Relaxed structures from a DFT study of B on Si's site next to a vacancy of O in HfSiO4 (I41/amd)

They can include metastable forms and reference structures, such as a clean host or a free molecule. Learned potentials proposed many of the starting structures, and made any amorphous part.

A periodic cell (BHf30O119Si29, charge +2, net moment 1 μB), relaxed in HSE06:
179
Lattice="9.8859 3.2953 8.9375 3.2953 -9.8859 -8.9375 -3.2953 9.8859 -8.9375" pbc="T T T"
O 0.001 1.21 -16.114
Si 0.002 0.025 -14.947
O 1.214 -3.315 -14.482
O 1.21 0.046 -13.866
Hf 3.293 0.003 -13.414
Si 0 3.3 -13.354
O 3.287 -2.087 -12.972
O 3.301 2.089 -12.994
O 0.001 2.08 -12.309
O 0 4.517 -12.308
Si 3.291 -3.316 -11.919
Si 3.297 3.302 -11.912
O 2.078 0.017 -11.518
O 4.506 0.022 -11.503
O -2.08 6.563 -11.511
B 3.296 -6.414 -10.808
O 2.1 -3.349 -10.807
O 4.483 -3.348 -10.807
O 2.084 3.305 -10.84
O 4.512 3.304 -10.84
Si 3.288 0.053 -10.443
Hf -0.001 3.295 -10.409
Hf 6.58 3.292 -10.425
O 6.574 -1.216 -10.008
O -0.003 1.206 -10.014
O 6.607 1.211 -10.01
O 0.001 5.382 -10.009
O 3.296 -6.025 -9.458
O 3.288 -1.168 -9.36
O 3.289 1.24 -9.347
O 3.305 5.391 -9.35
Hf 3.293 -3.136 -8.951
Si 6.59 -0.002 -8.933
Hf 3.298 3.32 -8.935
Si -0.002 6.594 -8.936
O 1.229 -3.295 -8.521
O 5.357 -3.299 -8.524
O 1.215 3.3 -8.528
O 5.39 3.304 -8.529
O 7.823 3.282 -8.525
O 5.285 -6.603 -7.921
O 1.214 -0.003 -7.861
O 5.374 0.007 -7.859
O 7.808 -0.011 -7.859
O -1.217 6.591 -7.859
O 1.213 6.603 -7.861
Si 0 3.294 -7.462
Si 6.601 3.297 -7.451
Hf 3.298 6.601 -7.454
Si 6.579 -3.303 -7.45
Hf 3.293 0.053 -7.427
Hf 3.296 -6.564 -7.276
O 3.293 -4.483 -7.119
O 3.295 -2.056 -7.044
O 3.295 2.108 -7.026
O 9.886 2.06 -7.041
O 3.297 4.526 -7.029
O 6.568 -4.523 -6.381
O 6.586 -2.091 -6.374
O 0.002 2.083 -6.383
O 6.593 2.087 -6.373
O -0.003 4.506 -6.384
O 6.609 4.52 -6.386
O -0.002 8.681 -6.365
Si 3.293 -3.287 -5.983
Hf 6.589 -0.002 -5.957
Hf 0.002 6.597 -5.964
Hf 6.626 -6.59 -5.933
Si 3.298 3.319 -5.948
Hf 6.556 6.588 -5.934
O 4.502 -6.585 -5.513
O 2.079 0.017 -5.544
O 4.503 0.016 -5.539
O 8.677 -0.019 -5.542
O 2.077 6.594 -5.547
O 4.501 6.595 -5.538
O 8.68 6.595 -5.512
O 2.083 -3.311 -4.907
O 4.502 -3.313 -4.907
O 8.671 -3.313 -4.873
O 2.084 3.304 -4.867
O 4.51 3.311 -4.875
O 8.68 3.341 -4.928
O 2.08 9.891 -4.881
Hf 6.587 -3.292 -4.475
Si 3.289 0.011 -4.464
Si 9.89 -0.008 -4.465
Hf 0.001 3.293 -4.534
Hf 6.595 3.291 -4.481
Si 3.281 6.591 -4.465
O 6.598 -5.376 -4.057
O 6.586 -1.213 -4.059
O 0 1.232 -4.059
O 6.599 1.212 -4.06
O 0 5.366 -4.062
O 6.583 5.376 -4.062
O 6.583 7.796 -4.054
O 9.906 -5.377 -3.387
O 3.277 -1.206 -3.392
O 9.895 -1.217 -3.383
O 3.281 1.221 -3.384
O 9.9 1.214 -3.402
O 3.28 5.377 -3.389
O 3.275 7.799 -3.383
Hf 3.3 -3.29 -2.98
Hf 9.876 -3.296 -2.965
Si 0.003 0.036 -2.974
Si 6.592 0 -2.983
Hf 3.307 3.3 -2.967
Hf 9.882 3.296 -2.99
Si 6.588 6.581 -2.976
Hf 3.292 9.885 -2.977
O 5.382 -3.288 -2.573
O 7.811 -3.29 -2.565
O 5.372 3.289 -2.568
O 7.801 3.286 -2.581
O 5.376 9.853 -2.564
O 12.029 -3.272 -2.529
O 1.153 3.315 -2.53
O 5.379 0.001 -1.907
O 7.804 -0.002 -1.905
O 1.191 0.061 -1.856
O 5.374 6.575 -1.903
O 7.801 6.575 -1.904
Si 6.594 -3.286 -1.493
Hf 3.312 0.001 -1.488
Hf 9.871 0.001 -1.488
Si 6.59 3.281 -1.498
Hf 3.304 6.591 -1.489
Si 6.594 9.803 -1.507
O 9.909 -4.507 -1.079
O 3.281 -2.079 -1.079
O 9.903 -2.083 -1.073
O 3.274 2.083 -1.077
O 9.898 2.078 -1.082
O 3.278 4.506 -1.076
O 6.599 -2.078 -0.413
O 6.585 2.073 -0.417
O 6.584 4.487 -0.414
O 6.593 8.624 -0.407
O 6.594 11.02 -0.417
Si 9.92 -3.297 -0.002
Hf 6.592 -0.002 0.004
Si 3.262 3.294 -0.003
Si 9.886 3.29 -0.002
Hf 6.586 6.553 0.004
Hf 6.593 12.965 -0.015
O 2.067 -0.013 0.416
O 4.498 0.002 0.41
O 8.684 -0.001 0.413
O 4.495 6.578 0.412
O 8.67 6.58 0.41
O 11.192 -3.309 1.018
O 8.723 -3.294 1.09
O 4.46 3.293 1.09
O 8.673 3.281 1.075
Si 3.289 0.002 1.489
Si 9.894 -0.005 1.492
Hf 6.589 3.279 1.482
Hf 6.591 9.819 1.519
O 6.595 -1.212 1.904
O 6.586 1.209 1.903
O 6.588 5.354 1.91
O 6.592 7.771 1.915
O 9.905 -1.226 2.56
O 3.28 1.226 2.554
O 9.889 1.204 2.575
Si 6.59 -0.001 2.982
Hf 9.884 3.287 2.974
Si 6.588 6.56 2.992
O 5.386 3.289 3.401
O 7.809 3.289 3.391
O 7.804 -0.003 4.057
O 7.802 6.576 4.073
Hf 9.886 0 4.467
Si 6.606 3.294 4.474
O 9.891 2.094 4.915
O 6.613 2.087 5.557
O 8.701 3.356 7.081

A periodic cell (BHf30O119Si29, charge +1), relaxed in HSE06:
179
Lattice="9.8859 3.2953 8.9375 3.2953 -9.8859 -8.9375 -3.2953 9.8859 -8.9375" pbc="T T T"
O -0.002 1.232 -16.144
Si -0.005 0.06 -14.962
O 1.21 -3.304 -14.485
O 1.205 0.069 -13.88
Hf 3.29 0.01 -13.42
Si 0.002 3.309 -13.388
O 3.287 -2.065 -12.989
O 3.292 2.089 -12.997
O 0 2.093 -12.327
O 0.004 4.52 -12.321
Si 3.293 -3.285 -11.929
Si 3.292 3.298 -11.915
O 2.073 0.003 -11.523
O 4.502 0.007 -11.505
O -2.078 6.566 -11.504
O 2.166 -6.482 -11.447
O 2.091 -3.321 -10.837
O 4.496 -3.32 -10.836
O 2.082 3.295 -10.837
O 4.507 3.294 -10.842
B 3.297 -6.201 -10.7
Si 3.283 -0.002 -10.438
Hf -0.002 3.295 -10.415
Hf 6.576 3.295 -10.425
O 6.581 -1.217 -10.011
O -0.007 1.208 -10.022
O 6.604 1.21 -10.011
O 0.004 5.381 -10.011
O 3.297 -5.668 -9.427
O 3.285 -1.229 -9.369
O 3.285 1.203 -9.351
O 3.307 5.378 -9.348
Hf 3.296 -3.288 -8.973
Si 6.591 -0.004 -8.935
Hf 3.288 3.296 -8.933
Si 0 6.592 -8.936
O 1.225 -3.304 -8.525
O 5.368 -3.311 -8.528
O 1.21 3.293 -8.521
O 5.382 3.296 -8.531
O 7.813 3.277 -8.522
O 5.34 -6.63 -7.87
O 1.208 -0.003 -7.866
O 5.376 0 -7.861
O 7.808 -0.009 -7.861
O -1.219 6.59 -7.863
O 1.213 6.597 -7.862
Si 6.585 -3.302 -7.45
Si 6.59 3.29 -7.45
Hf 3.302 6.591 -7.451
Hf 3.297 -6.5 -7.385
Hf 3.289 0.011 -7.449
Si -0.001 3.292 -7.441
O 3.297 -4.478 -7.067
O 3.299 -2.072 -7.055
O 3.287 2.088 -7.028
O 9.883 2.077 -7.041
O 3.286 4.509 -7.028
O 6.58 -4.518 -6.377
O 6.589 -2.089 -6.375
O 0 2.08 -6.366
O 6.586 2.079 -6.375
O -0.003 4.508 -6.371
O 6.582 4.508 -6.382
O -0.001 8.676 -6.374
Hf 6.605 -6.594 -5.952
Si 3.299 -3.264 -5.964
Hf -0.002 0.006 -5.96
Hf 6.584 -0.005 -5.957
Hf 0.005 6.591 -5.964
Hf 6.581 6.584 -5.954
Si 3.288 3.299 -5.947
O 4.501 -6.572 -5.542
O 2.076 0.002 -5.545
O 4.501 0.005 -5.538
O 8.674 -0.015 -5.545
O 2.084 6.596 -5.547
O 4.508 6.592 -5.544
O 8.684 6.61 -5.541
O 2.087 -3.29 -4.892
O 4.511 -3.291 -4.891
O 8.68 -3.306 -4.87
O 2.079 3.296 -4.857
O 4.501 3.299 -4.875
O 8.672 3.361 -4.941
O 2.082 9.893 -4.881
Hf 6.605 -3.296 -4.467
Si 3.286 0.01 -4.465
Si 9.886 0.002 -4.466
Hf 6.578 3.295 -4.48
Si 3.293 6.592 -4.468
Hf 0.002 3.308 -4.448
O 6.591 -5.376 -4.054
O 6.592 -1.213 -4.057
O 6.598 1.212 -4.06
O 0.001 5.402 -4.076
O 6.59 5.379 -4.064
O 6.592 7.802 -4.055
O 0 1.233 -4.041
O 9.911 -5.374 -3.381
O 3.279 -1.203 -3.386
O 9.89 -1.204 -3.382
O 3.269 1.22 -3.384
O 9.889 1.229 -3.411
O 3.291 5.381 -3.389
O 3.288 7.803 -3.39
Hf 3.308 -3.291 -2.976
Si 0 0.033 -2.966
Si 6.595 0 -2.983
Hf 3.262 3.308 -2.955
Hf 9.877 3.308 -3.002
Si 6.591 6.586 -2.98
Hf 3.287 9.884 -2.978
Hf 9.923 -3.284 -2.949
O 5.392 -3.292 -2.566
O 7.826 -3.294 -2.559
O 5.36 3.293 -2.566
O 7.794 3.289 -2.586
O 5.377 9.858 -2.562
O 1.132 3.402 -2.51
O 5.379 0.001 -1.909
O 7.805 0 -1.904
O 1.189 0.053 -1.85
O 5.378 6.579 -1.905
O 7.803 6.58 -1.904
Si 6.608 -3.295 -1.49
Hf 3.31 0.004 -1.49
Hf 9.879 0.005 -1.488
Si 6.581 3.284 -1.502
Hf 3.303 6.589 -1.49
Si 6.593 9.808 -1.504
O 9.921 -4.505 -1.075
O 3.286 -2.08 -1.077
O 9.895 -2.077 -1.062
O 3.264 2.085 -1.076
O 9.888 2.082 -1.086
O 3.291 4.511 -1.066
O 6.6 -2.083 -0.412
O 6.586 2.075 -0.421
O 6.589 4.492 -0.417
O 6.592 8.628 -0.404
O 6.592 11.023 -0.412
Si 9.916 -3.295 0.005
Hf 6.595 -0.003 0.002
Si 3.27 3.294 0.004
Si 9.882 3.292 -0.007
Hf 6.592 6.556 0.006
Hf 6.59 12.975 -0.012
O 2.07 -0.015 0.414
O 4.501 0.003 0.404
O 8.682 0.008 0.415
O 4.505 6.585 0.415
O 8.673 6.582 0.417
O 8.7 -3.294 1.08
O 11.14 -3.336 1.069
O 4.486 3.295 1.08
O 8.671 3.289 1.074
Si 3.293 -0.001 1.485
Si 9.895 0.001 1.491
Hf 6.588 3.283 1.486
Hf 6.591 9.827 1.521
O 6.593 -1.212 1.903
O 6.588 1.21 1.901
O 6.598 5.36 1.915
O 6.602 7.777 1.921
O 9.901 -1.217 2.561
O 3.3 1.217 2.555
O 9.893 1.211 2.574
Si 6.591 0 2.981
Si 6.599 6.566 3
O 5.383 3.294 3.402
O 7.809 3.29 3.395
O 7.805 0.002 4.057
O 7.808 6.58 4.087
Hf 9.887 0.002 4.467
Si 6.601 3.3 4.475
O 9.886 2.095 4.92
O 6.608 2.09 5.557
O 8.698 3.349 7.088

A periodic cell (BHf30O119Si29, net moment 1 μB), relaxed in HSE06:
179
Lattice="9.8859 3.2953 8.9375 3.2953 -9.8859 -8.9375 -3.2953 9.8859 -8.9375" pbc="T T T"
O 0.003 1.21 -15.971
O 1.209 -3.288 -14.483
O 1.211 -0.004 -13.82
Hf 3.289 -0.002 -13.408
Si 0.016 3.295 -13.408
O 3.297 -2.084 -12.992
O 3.289 2.077 -12.987
O 0.007 2.084 -12.328
O 0.009 4.508 -12.331
Si 3.295 -3.295 -11.915
Si 3.306 3.296 -11.92
O 2.08 -0.005 -11.502
O 4.508 0.012 -11.513
O -2.085 6.579 -11.501
O 4.519 3.319 -10.853
O 2.081 -3.293 -10.84
O 4.509 -3.293 -10.84
O 2.092 3.297 -10.841
Hf 6.59 3.311 -10.47
Si 3.305 -6.59 -10.421
Si 3.297 0.003 -10.431
Hf 0.004 3.296 -10.425
O 6.588 1.221 -10.073
O 6.587 -1.198 -10.03
O -0.01 1.214 -10.003
O 0.001 5.377 -10.013
O 3.298 -1.209 -9.354
O 3.294 1.217 -9.357
O 3.308 -7.802 -9.346
O 3.306 -5.376 -9.348
O 3.288 5.377 -9.349
Si 6.585 0.021 -8.964
Hf 3.299 -3.293 -8.936
Hf 3.299 3.297 -8.937
Hf 9.88 3.296 -8.938
Si -0.003 6.589 -8.936
O 1.214 -3.291 -8.523
O 5.383 -3.292 -8.521
O 1.211 3.291 -8.518
O 5.375 3.305 -8.53
O 7.803 3.304 -8.529
O 5.391 -6.59 -7.852
O 1.206 -0.002 -7.854
O 5.375 0.023 -7.881
O 7.796 0.021 -7.881
O -1.217 6.586 -7.861
O 1.208 6.586 -7.858
Si 6.589 3.299 -7.458
Hf 3.313 -6.593 -7.444
Si 6.597 -3.297 -7.446
Hf 3.284 0.002 -7.449
Si -0.003 3.288 -7.442
Hf 3.295 6.583 -7.449
O 3.298 -4.507 -7.034
O 3.297 -2.082 -7.035
O 3.293 2.082 -7.033
O 9.883 2.079 -7.036
O 3.293 4.506 -7.032
O 6.611 -4.511 -6.369
O 6.599 -2.081 -6.373
O -0.017 2.074 -6.366
O 6.587 2.087 -6.378
O -0.008 4.5 -6.364
O 6.591 4.507 -6.372
O 0 8.671 -6.372
Si 3.298 -3.294 -5.959
Hf 6.582 0.006 -5.97
Si 3.293 3.294 -5.956
Si 9.885 3.291 -5.959
Hf -0.001 6.587 -5.957
Hf 6.598 6.584 -5.96
Hf 6.633 -6.6 -5.934
O 4.496 0 -5.55
O 8.667 0.007 -5.552
O 4.528 -6.594 -5.542
O 2.065 -0.002 -5.543
O 2.084 6.591 -5.542
O 4.512 6.592 -5.546
O 8.687 6.59 -5.547
O 2.085 -3.296 -4.882
O 4.511 -3.295 -4.885
O 8.68 -3.337 -4.852
O 2.081 3.296 -4.88
O 4.506 3.298 -4.879
O 8.673 3.296 -4.882
O 2.086 9.897 -4.889
Hf 6.594 -3.296 -4.467
Si 3.282 0.002 -4.471
Si 9.88 0.015 -4.474
Hf -0.001 3.291 -4.463
Hf 6.59 3.296 -4.47
Si 3.299 6.604 -4.467
O 6.603 -5.382 -4.063
O 6.591 -1.213 -4.059
O -0.013 1.206 -4.061
O 6.586 1.212 -4.061
O -0.006 5.376 -4.052
O 6.597 5.379 -4.056
O 6.595 7.801 -4.057
O 3.29 -1.211 -3.394
O 9.882 -1.196 -3.396
O 3.289 1.215 -3.392
O 9.881 1.222 -3.392
O 3.298 5.393 -3.387
O 3.298 7.827 -3.4
Hf 3.294 -3.295 -2.979
Si 6.587 0 -2.984
Hf 3.301 3.302 -2.974
Hf 9.882 3.301 -2.975
Si 6.596 6.591 -2.978
Hf 3.294 9.928 -3.012
Hf 9.888 -3.256 -2.949
O 5.377 -3.3 -2.568
O 7.802 -3.297 -2.557
O 11.973 -3.297 -2.554
O 1.218 3.293 -2.563
O 5.38 3.298 -2.564
O 7.802 3.297 -2.564
O 5.375 9.892 -2.574
O 1.203 0.002 -1.904
O 5.375 -0.001 -1.907
O 7.801 0 -1.907
O 5.382 6.594 -1.904
O 7.808 6.592 -1.901
Si 6.585 -3.297 -1.487
Hf 3.29 0.002 -1.49
Hf 9.884 0.012 -1.487
Si 6.591 3.297 -1.483
Hf 3.299 6.605 -1.49
Si 6.585 9.882 -1.49
O 9.889 -4.503 -1.121
O 3.293 -2.084 -1.076
O 9.889 -2.079 -1.068
O 3.309 2.087 -1.067
O 9.873 2.087 -1.065
O 3.307 4.513 -1.067
O 6.585 -2.085 -0.413
O 6.591 2.081 -0.413
O 6.592 4.509 -0.409
O 6.583 8.671 -0.408
O 6.586 11.099 -0.42
Si 9.892 -3.306 -0.006
Hf 6.588 0 -0.007
Si 3.307 3.3 0.012
Si 9.877 3.298 0.015
Hf 6.593 6.582 0.008
O 2.08 0 0.413
O 4.505 -0.005 0.412
O 8.674 -0.004 0.411
O 4.512 6.596 0.413
O 8.672 6.591 0.418
O 8.677 -3.314 1.066
O 11.105 -3.312 1.067
O 4.516 3.297 1.102
O 8.669 3.295 1.104
Si 3.293 -0.002 1.488
Si 9.886 -0.003 1.489
Hf 6.591 3.285 1.522
Hf 6.585 9.878 1.489
O 6.592 -1.23 1.904
O 6.59 1.187 1.882
O 6.592 5.359 1.915
O 6.589 7.785 1.93
O 9.887 -1.219 2.561
O 3.297 1.209 2.568
O 9.883 1.206 2.57
Si 6.591 -0.014 2.967
Hf 9.847 3.283 3.006
Si 6.591 6.559 3.002
O 5.459 3.187 3.452
O 7.724 3.186 3.452
O 7.8 0.011 4.049
O 7.798 6.547 4.087
B 6.591 2.907 4.212
Hf 9.891 -0.005 4.468
O 9.892 2.074 4.89
O 6.591 2.242 5.426
Si 9.874 3.294 5.957
O 8.661 3.318 7.024

A periodic cell (BHf30O119Si29, charge +2, net moment 1 μB), relaxed in DD-r2SCAN (26.9% exact exchange):
179
Lattice="9.8282 3.2761 8.9057 3.2761 -9.8282 -8.9057 -3.2761 9.8282 -8.9057" pbc="T T T"
O 0.001 1.206 -16.053
Si 0.002 0.026 -14.893
O 1.209 -3.295 -14.426
O 1.204 0.048 -13.821
Hf 3.274 0.004 -13.366
Si 0.001 3.281 -13.303
O 3.268 -2.07 -12.924
O 3.281 2.076 -12.943
O 0.002 2.067 -12.267
O 0 4.494 -12.266
Si 3.272 -3.292 -11.878
Si 3.277 3.283 -11.869
O 2.064 0.016 -11.472
O 4.481 0.021 -11.457
O -2.067 6.525 -11.464
B 3.277 -6.33 -10.78
O 2.085 -3.327 -10.775
O 4.46 -3.326 -10.775
O 2.07 3.286 -10.804
O 4.486 3.284 -10.805
Si 3.269 0.048 -10.404
Hf -0.001 3.276 -10.37
Hf 6.541 3.273 -10.388
O 6.535 -1.211 -9.968
O -0.003 1.201 -9.973
O 6.569 1.206 -9.97
O 0.002 5.35 -9.968
O 3.277 -5.849 -9.443
O 3.269 -1.168 -9.331
O 3.269 1.232 -9.317
O 3.288 5.357 -9.319
Hf 3.273 -3.131 -8.92
Si 6.552 -0.002 -8.9
Hf 3.279 3.299 -8.902
Si -0.001 6.556 -8.903
O 1.223 -3.28 -8.486
O 5.324 -3.284 -8.49
O 1.21 3.281 -8.491
O 5.356 3.284 -8.494
O 7.779 3.264 -8.49
O 5.245 -6.565 -7.902
O 1.208 -0.004 -7.836
O 5.341 0.006 -7.835
O 7.764 -0.01 -7.835
O -1.211 6.554 -7.834
O 1.208 6.564 -7.836
Si 6.54 -3.284 -7.423
Hf 3.273 0.05 -7.403
Si 0 3.275 -7.433
Si 6.562 3.278 -7.424
Hf 3.281 6.562 -7.427
Hf 3.277 -6.521 -7.243
O 3.274 -4.457 -7.081
O 3.276 -2.044 -7.017
O 9.829 2.048 -7.013
O 3.275 2.093 -6.996
O 3.278 4.5 -6.999
O 6.527 -4.499 -6.362
O 6.546 -2.077 -6.355
O 0.002 2.069 -6.362
O 6.554 2.073 -6.354
O -0.003 4.481 -6.362
O 6.571 4.496 -6.367
O -0.002 8.629 -6.347
Si 3.273 -3.264 -5.958
Hf 6.586 -6.552 -5.912
Hf 6.55 -0.002 -5.936
Si 3.279 3.298 -5.926
Hf 6.52 6.549 -5.913
Hf 0.003 6.559 -5.943
O 4.477 -6.546 -5.487
O 2.064 0.016 -5.52
O 4.478 0.014 -5.515
O 8.624 -0.018 -5.518
O 2.064 6.556 -5.523
O 4.477 6.557 -5.514
O 8.628 6.557 -5.487
O 2.069 -3.288 -4.89
O 4.478 -3.289 -4.89
O 8.618 -3.294 -4.859
O 2.071 3.285 -4.851
O 4.486 3.292 -4.861
O 8.627 3.323 -4.914
O 2.067 9.835 -4.867
Hf 6.549 -3.272 -4.457
Hf 0.001 3.273 -4.514
Hf 6.557 3.272 -4.464
Si 3.269 0.011 -4.448
Si 9.832 -0.008 -4.449
Si 3.263 6.553 -4.449
O 6.559 -5.343 -4.038
O 6.548 -1.207 -4.04
O 0 1.229 -4.039
O 6.56 1.207 -4.041
O 0 5.335 -4.042
O 6.546 5.343 -4.042
O 6.547 7.753 -4.035
O 9.848 -5.344 -3.378
O 3.257 -1.199 -3.382
O 9.837 -1.21 -3.375
O 3.26 1.216 -3.376
O 9.842 1.21 -3.394
O 3.263 5.345 -3.38
O 3.257 7.756 -3.375
Hf 3.281 -3.269 -2.967
Hf 9.819 -3.276 -2.954
Si 0.003 0.037 -2.963
Si 6.554 0 -2.972
Hf 3.287 3.282 -2.955
Hf 9.824 3.277 -2.979
Si 6.551 6.543 -2.964
Hf 3.273 9.827 -2.966
O 5.349 -3.268 -2.557
O 7.768 -3.27 -2.551
O 5.339 3.271 -2.554
O 7.757 3.267 -2.566
O 11.956 -3.242 -2.51
O 1.15 3.308 -2.51
O 5.343 9.796 -2.55
O 5.346 0.001 -1.904
O 7.76 -0.001 -1.902
O 1.186 0.063 -1.853
O 5.341 6.538 -1.899
O 7.758 6.537 -1.9
Si 6.557 -3.268 -1.487
Hf 3.293 0.002 -1.483
Hf 9.813 0.001 -1.483
Si 6.551 3.263 -1.492
Hf 3.285 6.553 -1.484
Si 6.555 9.748 -1.499
O 9.85 -4.482 -1.07
O 3.261 -2.065 -1.07
O 9.846 -2.068 -1.063
O 3.257 2.07 -1.068
O 9.84 2.064 -1.074
O 3.258 4.483 -1.066
O 6.562 -2.065 -0.414
O 6.545 2.06 -0.419
O 6.545 4.463 -0.416
O 6.554 8.574 -0.407
O 6.555 10.959 -0.419
Si 9.865 -3.278 -0.001
Hf 6.554 -0.002 0.005
Si 3.241 3.275 -0.001
Si 9.828 3.27 -0.001
Hf 6.548 6.516 0.005
Hf 6.554 12.894 -0.015
O 2.053 -0.012 0.418
O 4.474 0.003 0.412
O 8.632 -0.001 0.416
O 4.471 6.54 0.415
O 8.617 6.542 0.415
O 11.136 -3.291 1.004
O 8.673 -3.275 1.085
O 4.433 3.275 1.084
O 8.619 3.262 1.068
Si 3.27 0.003 1.484
Si 9.836 -0.006 1.487
Hf 6.549 3.261 1.477
Hf 6.552 9.764 1.514
O 6.557 -1.206 1.902
O 6.548 1.204 1.9
O 6.549 5.321 1.908
O 6.554 7.728 1.913
O 9.85 -1.221 2.547
O 3.261 1.221 2.541
O 9.833 1.198 2.563
Si 6.552 0 2.972
Hf 9.826 3.268 2.964
Si 6.55 6.522 2.983
O 5.352 3.27 3.394
O 7.765 3.271 3.383
O 7.761 -0.003 4.039
O 7.757 6.538 4.057
Hf 9.828 0.001 4.453
Si 6.568 3.276 4.459
O 9.832 2.081 4.903
O 6.575 2.074 5.534
O 8.649 3.338 7.053

A periodic cell (BHf30O119Si29, charge +1), relaxed in DD-r2SCAN (26.9% exact exchange):
179
Lattice="9.8282 3.2761 8.9057 3.2761 -9.8282 -8.9057 -3.2761 9.8282 -8.9057" pbc="T T T"
O -0.003 1.229 -16.081
Si -0.006 0.061 -14.908
O 1.204 -3.281 -14.429
O 1.199 0.071 -13.834
Hf 3.271 0.012 -13.371
Si 0.001 3.292 -13.339
O 3.267 -2.049 -12.939
O 3.271 2.077 -12.946
O 0 2.081 -12.286
O 0.003 4.498 -12.281
Si 3.274 -3.263 -11.886
Si 3.272 3.281 -11.872
O 2.059 0.004 -11.477
O 4.477 0.009 -11.459
O -2.064 6.53 -11.458
O 2.15 -6.442 -11.399
O 2.076 -3.301 -10.803
O 4.472 -3.3 -10.803
O 2.068 3.278 -10.801
O 4.482 3.277 -10.807
B 3.278 -6.156 -10.658
Si 3.263 -0.002 -10.399
Hf -0.002 3.278 -10.378
Hf 6.537 3.278 -10.387
O 6.542 -1.209 -9.971
O -0.008 1.206 -9.982
O 6.565 1.208 -9.971
O 0.004 5.35 -9.971
O 3.277 -5.612 -9.394
O 3.266 -1.224 -9.34
O 3.266 1.199 -9.321
O 3.288 5.347 -9.318
Hf 3.276 -3.276 -8.941
Si 6.552 -0.002 -8.903
Hf 3.269 3.278 -8.9
Si -0.001 6.556 -8.904
O 1.219 -3.282 -8.491
O 5.335 -3.29 -8.493
O 1.204 3.276 -8.486
O 5.348 3.278 -8.496
O 7.769 3.262 -8.487
O 5.306 -6.591 -7.848
O 1.202 0 -7.841
O 5.343 0.002 -7.837
O 7.764 -0.006 -7.837
O -1.213 6.555 -7.839
O 1.208 6.561 -7.838
Hf 3.278 -6.461 -7.356
Si 6.546 -3.28 -7.423
Hf 3.27 0.011 -7.423
Si -0.002 3.275 -7.414
Si 6.551 3.274 -7.423
Hf 3.282 6.554 -7.423
O 3.277 -4.451 -7.035
O 3.279 -2.057 -7.026
O 3.267 2.076 -6.998
O 9.825 2.067 -7.013
O 3.267 4.486 -6.998
O 6.54 -4.491 -6.358
O 6.55 -2.073 -6.355
O 6.548 2.068 -6.356
O -0.003 4.486 -6.352
O 6.543 4.486 -6.362
O -0.001 8.627 -6.355
O -0.001 2.07 -6.346
Hf 6.566 -6.553 -5.93
Si 3.28 -3.242 -5.941
Hf -0.003 0.008 -5.938
Hf 6.545 -0.003 -5.936
Si 3.268 3.281 -5.925
Hf 6.542 6.548 -5.932
Hf 0.005 6.555 -5.943
O 4.476 -6.532 -5.517
O 2.062 0.004 -5.521
O 4.477 0.007 -5.514
O 8.622 -0.012 -5.521
O 2.07 6.56 -5.523
O 4.483 6.556 -5.519
O 8.631 6.572 -5.517
O 2.073 -3.267 -4.877
O 4.486 -3.268 -4.876
O 8.628 -3.285 -4.856
O 4.476 3.281 -4.861
O 8.619 3.344 -4.926
O 2.068 9.838 -4.867
O 2.065 3.279 -4.843
Hf 6.565 -3.274 -4.45
Si 9.828 0.004 -4.45
Hf 6.54 3.278 -4.463
Si 3.273 6.556 -4.452
Si 3.266 0.013 -4.449
Hf 0.002 3.291 -4.432
O 0.001 5.371 -4.057
O 6.552 -5.341 -4.035
O 6.554 -1.206 -4.038
O 0 1.23 -4.023
O 6.559 1.209 -4.041
O 6.552 5.348 -4.045
O 6.553 7.761 -4.036
O 9.853 -5.339 -3.373
O 3.258 -1.195 -3.377
O 9.831 -1.197 -3.374
O 3.249 1.217 -3.375
O 9.831 1.225 -3.402
O 3.272 5.35 -3.38
O 3.269 7.761 -3.382
Hf 3.288 -3.269 -2.965
Si 0 0.037 -2.955
Si 6.556 0.003 -2.972
Hf 9.82 3.291 -2.99
Si 6.553 6.55 -2.969
Hf 3.268 9.829 -2.967
Hf 9.865 -3.263 -2.938
Hf 3.242 3.291 -2.944
O 5.359 -3.271 -2.552
O 5.326 3.276 -2.553
O 7.749 3.273 -2.572
O 7.782 -3.273 -2.546
O 1.128 3.385 -2.494
O 5.343 9.803 -2.549
O 5.346 0.003 -1.906
O 7.761 0.002 -1.9
O 5.345 6.544 -1.901
O 7.759 6.545 -1.9
O 1.184 0.058 -1.847
Si 6.569 -3.274 -1.484
Hf 3.291 0.006 -1.484
Hf 9.822 0.007 -1.483
Si 6.542 3.267 -1.496
Hf 3.283 6.553 -1.485
Si 6.554 9.755 -1.497
O 9.86 -4.478 -1.066
O 3.266 -2.064 -1.068
O 9.836 -2.06 -1.054
O 3.248 2.073 -1.067
O 9.829 2.071 -1.078
O 3.272 4.489 -1.057
O 6.561 -2.068 -0.414
O 6.547 2.063 -0.423
O 6.549 4.469 -0.418
O 6.554 8.58 -0.406
O 6.553 10.966 -0.415
Si 9.857 -3.273 0.005
Hf 6.557 -0.001 0.002
Si 3.251 3.277 0.004
Si 9.823 3.276 -0.006
Hf 6.553 6.521 0.007
Hf 6.551 12.908 -0.012
O 2.056 -0.01 0.417
O 4.477 0.005 0.407
O 8.629 0.01 0.419
O 4.48 6.549 0.418
O 8.62 6.546 0.42
O 8.647 -3.272 1.074
O 11.078 -3.315 1.059
O 4.461 3.278 1.073
O 8.618 3.272 1.066
Si 3.274 0.002 1.481
Si 9.837 0.003 1.487
Hf 6.549 3.267 1.481
Hf 6.552 9.775 1.515
O 6.554 -1.205 1.901
O 6.549 1.207 1.899
O 6.56 5.33 1.913
O 6.563 7.737 1.919
O 9.845 -1.21 2.549
O 3.281 1.214 2.543
O 9.835 1.208 2.562
Si 6.553 0.002 2.971
Si 6.561 6.531 2.99
O 5.35 3.278 3.395
O 7.764 3.273 3.388
O 7.761 0.004 4.039
O 7.764 6.545 4.069
Hf 9.829 0.005 4.452
Si 6.562 3.283 4.46
O 9.828 2.083 4.908
O 6.57 2.078 5.534
O 8.645 3.334 7.059
